Relaxed surfaces of BaNbO3 (Pm-3m)

Miller indices refer to the conventional cell with roughly a = 4.1 Å. A slab's termination, or an adsorbate's site, needn't be the most stable one. Unless it was free, the lattice is the bulk crystal's, which may come from another functional.

A (100) slab with H added as an adsorbate (Ba4HNb4O12), relaxed in r2SCAN with the first 10 atoms held:
21
Lattice="4.1002 4.1002 0 -4.1002 4.1002 0 0 0 21.9504" pbc="T T F"
Ba 0 0 6.742
O -2.05 2.05 6.71
O 2.05 2.05 6.71
Ba 0 4.1 6.742
Nb -2.05 2.05 8.7
O 0 2.05 8.7
Nb 2.05 2.05 8.7
O -2.05 4.1 8.7
O 2.05 4.1 8.7
O 0 6.15 8.7
O 2.05 2.05 10.683
O 2.049 6.15 10.764
Ba 0.001 0.001 10.895
Ba 0.002 4.102 10.895
Nb -2.046 2.054 12.721
O -0.008 2.05 12.783
O -2.05 4.092 12.783
O 2.05 4.104 12.788
O 0.004 6.15 12.788
Nb 2.056 2.056 12.926
H 2.045 2.045 14.709

A (100) slab with H added as an adsorbate (Ba4HNb4O12), relaxed in r2SCAN with the first 10 atoms held:
21
Lattice="4.1002 4.1002 0 -4.1002 4.1002 0 0 0 21.9504" pbc="T T F"
O 0 2.05 6.705
O -2.05 4.1 6.705
O 2.05 4.1 6.705
O 0 6.15 6.705
Nb -2.05 2.05 6.757
Nb 2.05 2.05 6.757
Ba 0 0 8.7
O -2.05 2.05 8.7
O 2.05 2.05 8.7
Ba 0 4.1 8.7
O 0 2.05 10.634
Nb -2.013 2.05 10.821
Nb 2.013 2.05 10.821
O -2.05 4.1 10.767
O 2.05 4.1 10.767
O 0 6.15 10.855
O -1.867 2.05 12.706
O 1.867 2.05 12.706
Ba 0 4.211 12.961
Ba 0 8.09 12.961
H 0 6.15 14.608
